Relaxed structures: Rb4KF5

In Rb4KF5, one Rb atom in 12 was replaced by Sr or Cs. All runs used one cell of 30 atoms, in which the atoms and the lattice relaxed.

Rb4KF5 (I4/m), relaxed in r2SCAN:
{"group": "I4/m", "cell": {"a": 8.812, "c": 5.583}, "sites": [["F", "2b", 0, 0, 0.5], ["F", "8h", 0.096, 0.2901, 0], ["K", "2a", 0, 0, 0], ["Rb", "8h", 0.0983, 0.2989, 0.5]]}

Rb4KF5 (I4/m), relaxed in PBEsol:
{"group": "I4/m", "cell": {"a": 8.775, "c": 5.56}, "sites": [["F", "2b", 0, 0, 0.5], ["F", "8h", 0.0962, 0.291, 0], ["K", "2a", 0, 0, 0], ["Rb", "8h", 0.0988, 0.2988, 0.5]]}

Sr substituting for Rb in Rb4KF5 (I4/m), 1 in 12, relaxed in r2SCAN:
30
Lattice="-0.0295 8.8803 0 8.9005 -0.0294 0 4.4355 4.4255 -8.4164" pbc="T T T"
F 8.012 6.272 -5.963
Rb 7.105 3.521 -5.588
F 4.436 4.41 -5.636
Rb 10.68 5.271 -5.607
Rb 5.286 7.077 -5.59
F 11.455 7.993 -5.622
K 8.872 8.851 -5.587
F 6.282 9.712 -5.619
Rb 3.535 10.651 -5.584
F 9.724 11.401 -5.624
Rb 9.751 2.622 -2.826
F 7.02 3.567 -2.794
K 4.436 4.426 -2.83
F 1.847 5.286 -2.797
Rb 8 6.196 -2.833
F 5.289 6.976 -2.792
Rb 2.64 7.976 -2.829
F 8.872 8.836 -2.78
Rb 6.215 9.726 -2.809
F 3.576 1.846 -2.454
F 5.841 0.979 0
Sr 3.545 1.804 0
F 1.189 2.493 0
Rb 7.112 3.553 0
F 4.336 4.129 0
Rb 1.78 5.35 0
F 8.047 6.292 0
Rb 5.325 7.049 0
F 2.7 8.362 0
K 0.048 8.849 0

Sr substituting for Rb in Rb4KF5 (I4/m), 1 in 12, relaxed in PBEsol:
30
Lattice="-0.028 8.8426 0 8.8649 -0.0279 0 4.4185 4.4074 -8.3815" pbc="T T T"
F 7.979 6.243 -5.944
Rb 7.077 3.506 -5.563
F 4.416 4.391 -5.615
Rb 10.638 5.256 -5.583
Rb 5.272 7.047 -5.567
F 11.421 7.959 -5.601
K 8.837 8.816 -5.564
F 6.248 9.68 -5.596
Rb 3.519 10.607 -5.579
F 9.69 11.361 -5.602
Rb 9.719 2.612 -2.815
F 7.003 3.552 -2.781
K 4.419 4.409 -2.818
F 1.83 5.273 -2.786
Rb 7.965 6.172 -2.802
F 5.272 6.953 -2.78
Rb 2.63 7.941 -2.819
F 8.835 8.799 -2.766
Rb 6.191 9.692 -2.799
F 3.56 1.836 -2.438
F 5.817 0.979 0
Sr 3.531 1.792 0
F 1.189 2.481 0
Rb 7.068 3.535 0
F 4.315 4.106 0
Rb 1.77 5.306 0
F 8.013 6.257 0
Rb 5.306 7.036 0
F 2.698 8.325 0
K 0.065 8.806 0

Cs substituting for Rb in Rb4KF5 (I4/m), 1 in 12, relaxed in r2SCAN:
30
Lattice="0.0057 8.8521 0 8.8576 0.0057 0 4.4316 4.4289 -8.4167" pbc="T T T"
Rb 7.07 3.544 -5.6
F 4.442 4.436 -5.607
Rb 10.656 5.3 -5.6
Rb 5.294 7.081 -5.601
F 11.424 8.005 -5.612
K 8.87 8.874 -5.593
F 6.301 9.695 -5.611
Rb 3.562 10.636 -5.642
F 9.709 11.443 -5.611
F 8.014 6.294 -5.515
F 3.582 1.865 -2.902
Rb 9.72 2.658 -2.816
F 6.992 3.577 -2.804
K 4.438 4.445 -2.824
F 1.869 5.266 -2.806
Rb 7.988 6.213 -2.775
F 5.277 7.014 -2.805
Rb 2.644 7.968 -2.817
F 8.874 8.865 -2.81
Rb 6.23 9.723 -2.817
F 6.376 0.831 0
Cs 3.569 1.773 0
F 0.774 2.582 0
Rb 7.067 3.57 0
F 4.451 4.513 0
Rb 1.771 5.279 0
F 8.008 6.283 0
Rb 5.314 7.092 0
F 2.539 7.914 0
K 0.012 8.838 0

Cs substituting for Rb in Rb4KF5 (I4/m), 1 in 12, relaxed in PBEsol:
30
Lattice="0.0054 8.8126 0 8.8165 0.0054 0 4.4109 4.409 -8.3788" pbc="T T T"
Rb 7.037 3.525 -5.575
F 4.42 4.416 -5.58
Rb 10.606 5.281 -5.575
Rb 5.275 7.049 -5.575
F 11.38 7.968 -5.586
K 8.828 8.833 -5.567
F 6.263 9.654 -5.585
Rb 3.541 10.589 -5.611
F 9.665 11.398 -5.586
F 7.975 6.257 -5.499
F 3.564 1.848 -2.88
Rb 9.681 2.645 -2.803
F 6.969 3.559 -2.793
K 4.417 4.424 -2.811
F 1.852 5.245 -2.794
Rb 7.946 6.186 -2.768
F 5.254 6.989 -2.793
Rb 2.631 7.929 -2.804
F 8.831 8.825 -2.799
Rb 6.201 9.684 -2.804
F 6.33 0.829 0
Cs 3.548 1.767 0
F 0.781 2.579 0
Rb 7.038 3.548 0
F 4.43 4.484 0
Rb 1.766 5.266 0
F 7.969 6.247 0
Rb 5.293 7.053 0
F 2.535 7.888 0
K 0.006 8.801 0
